Relaxed structures: V(110) on LiF(001) (rock salt structure)

The metal film is strained to fit the substrate, and the learned potential PET-MAD placed it. DFT then relaxed the substrate's upper half and the film's two nearest planes, with the rest of the film rigid.

The interface (35 F, 35 Li and 36 V atoms), relaxed in r2SCAN+rVV10:
106
Lattice="2.8095 5.619 0 -8.4285 2.8095 0 0 0 28.2784" pbc="T T F"
F -4.215 1.407 5.5
F -1.405 1.407 5.5
F -7.024 4.216 5.5
F -4.215 4.216 5.5
F -1.405 4.216 5.5
F 1.404 4.216 5.5
F -4.215 7.026 5.5
Li 0 0.003 5.559
Li -5.619 2.812 5.559
Li -2.809 2.812 5.559
Li 0 2.812 5.559
Li -5.619 5.622 5.559
Li -2.809 5.622 5.559
Li 0 5.622 5.559
F 0 0.002 7.512
Li -4.214 1.407 7.5
Li -1.404 1.407 7.5
F -5.619 2.812 7.512
F -2.809 2.812 7.512
F 0 2.812 7.512
Li -7.023 4.216 7.5
Li -4.214 4.216 7.5
Li -1.404 4.216 7.5
Li 1.405 4.216 7.5
F -5.619 5.621 7.512
F -2.809 5.621 7.512
F 0 5.621 7.512
Li -4.214 7.026 7.5
Li 0 0 9.497
F -4.214 1.405 9.497
F -1.405 1.405 9.497
Li -5.619 2.809 9.497
Li -2.81 2.809 9.497
Li 0 2.809 9.497
F -7.024 4.214 9.497
F -4.214 4.214 9.497
F -1.405 4.214 9.497
F 1.405 4.214 9.497
Li -5.619 5.619 9.497
Li -2.809 5.619 9.497
Li 0 5.619 9.497
F -4.214 7.024 9.497
Li -1.418 1.41 11.426
Li -7.019 4.214 11.448
Li -4.208 7.016 11.425
Li -4.202 1.401 11.467
F 0.01 2.743 11.535
F -5.682 2.816 11.519
F -2.788 2.793 11.456
Li -4.212 4.218 11.478
Li -1.407 4.216 11.463
Li 1.404 4.206 11.521
F -5.627 5.63 11.524
F -2.836 5.649 11.46
F 0.051 5.624 11.476
F -8.4 2.827 11.599
F -4.179 1.397 13.338
F -1.415 4.215 13.341
F -4.239 4.23 13.357
F 1.436 4.201 13.426
Li -5.506 2.792 13.538
Li -2.871 2.85 13.494
Li -2.733 5.58 13.469
Li -0.047 5.593 13.53
Li -0.048 2.886 13.567
Li -5.607 5.592 13.628
Li 2.737 5.586 13.617
F -1.486 1.503 13.918
F -7.107 4.093 13.924
F -4.021 6.978 13.957
V -1.648 1.791 16.137
V -7.263 3.893 16.113
V -3.633 6.925 16.098
V -4.511 2.817 16.531
V -2.605 4.363 16.453
V -0.868 5.937 16.518
V 0.094 3.433 16.565
V 2.132 5.059 16.561
V -5.375 5.361 16.611
V -0.287 1.427 18.453
V -3.125 2.334 18.51
V -5.894 3.3 18.484
V -1.237 3.891 18.521
V -4.051 4.851 18.534
V 0.636 5.494 18.511
V -6.837 5.809 18.533
V -2.176 6.416 18.493
V -4.965 7.398 18.485
V -1.698 1.893 20.641
V -4.508 2.829 20.641
V 0.175 3.454 20.641
V -7.317 3.766 20.641
V -2.635 4.39 20.641
V 2.048 5.015 20.641
V -5.444 5.327 20.641
V -0.762 5.951 20.641
V -3.571 6.888 20.641
V -0.294 1.425 22.745
V -3.103 2.361 22.745
V -5.913 3.298 22.745
V -1.23 3.922 22.745
V -4.04 4.859 22.745
V 0.643 5.483 22.745
V -6.849 5.795 22.745
V -2.167 6.42 22.745
V -4.976 7.356 22.745

The substrate's slab alone (35 F and 35 Li atoms), relaxed in r2SCAN+rVV10:
70
Lattice="2.8095 5.619 0 -8.4285 2.8095 0 0 0 28.2784" pbc="T T F"
F -4.215 1.407 5.5
F -1.405 1.407 5.5
F -7.024 4.216 5.5
F -4.215 4.216 5.5
F -1.405 4.216 5.5
F 1.404 4.216 5.5
F -4.215 7.026 5.5
Li 0 0.003 5.559
Li -5.619 2.812 5.559
Li -2.809 2.812 5.559
Li 0 2.812 5.559
Li -5.619 5.622 5.559
Li -2.809 5.622 5.559
Li 0 5.622 5.559
F 0 0.002 7.512
Li -4.214 1.407 7.5
Li -1.404 1.407 7.5
F -5.619 2.812 7.512
F -2.809 2.812 7.512
F 0 2.812 7.512
Li -7.023 4.216 7.5
Li -4.214 4.216 7.5
Li -1.404 4.216 7.5
Li 1.405 4.216 7.5
F -5.619 5.621 7.512
F -2.809 5.621 7.512
F 0 5.621 7.512
Li -4.214 7.026 7.5
Li 0 0 9.497
F -4.214 1.405 9.497
F -1.405 1.405 9.497
Li -5.619 2.809 9.497
Li -2.81 2.809 9.497
Li 0 2.809 9.497
F -7.024 4.214 9.497
F -4.214 4.214 9.497
F -1.405 4.214 9.497
F 1.405 4.214 9.497
Li -5.619 5.619 9.497
Li -2.809 5.619 9.497
Li 0 5.619 9.497
F -4.214 7.024 9.497
Li -1.407 1.402 11.489
F -5.622 2.807 11.477
F -2.812 2.807 11.477
F -0.003 2.807 11.477
Li -7.027 4.211 11.489
Li -4.217 4.211 11.489
Li -1.407 4.211 11.489
Li 1.402 4.211 11.489
F -5.622 5.616 11.477
F -2.812 5.616 11.477
F -0.003 5.616 11.477
F 2.807 5.616 11.477
Li -4.217 7.021 11.489
Li -1.408 7.021 11.489
Li -5.623 2.808 13.426
Li -2.814 2.808 13.426
Li -0.004 2.808 13.426
Li -5.623 5.617 13.426
Li -2.814 5.617 13.426
Li -0.004 5.617 13.426
Li 2.805 5.617 13.426
F -1.407 1.398 13.485
F -7.026 4.208 13.485
F -4.216 4.208 13.485
F -1.407 4.208 13.485
F 1.403 4.208 13.485
F -4.216 7.017 13.485
F -1.407 7.017 13.485

The strained film alone (36 V atoms), relaxed in r2SCAN+rVV10:
36
Lattice="2.8095 5.619 0 -8.4285 2.8095 0 0 0 28.2784" pbc="T T F"
V -1.674 1.847 15.769
V -4.483 2.784 15.769
V 0.2 3.408 15.769
V -7.292 3.72 15.769
V -2.61 4.345 15.769
V 2.073 4.969 15.769
V -5.42 5.281 15.769
V -0.737 5.906 15.769
V -3.547 6.842 15.769
V -0.267 1.378 17.808
V -3.077 2.314 17.808
V -5.886 3.251 17.808
V -1.204 3.875 17.808
V -4.013 4.812 17.808
V 0.669 5.436 17.808
V -6.823 5.748 17.808
V -2.14 6.372 17.808
V -4.95 7.309 17.808
V -1.67 1.845 19.934
V -4.48 2.781 19.934
V 0.203 3.406 19.934
V -7.289 3.718 19.934
V -2.607 4.342 19.934
V 2.076 4.967 19.934
V -5.416 5.279 19.934
V -0.734 5.903 19.934
V -3.543 6.84 19.934
V -0.266 1.377 22.038
V -3.075 2.313 22.038
V -5.885 3.25 22.038
V -1.202 3.874 22.038
V -4.012 4.811 22.038
V 0.671 5.435 22.038
V -6.821 5.747 22.038
V -2.139 6.371 22.038
V -4.948 7.308 22.038
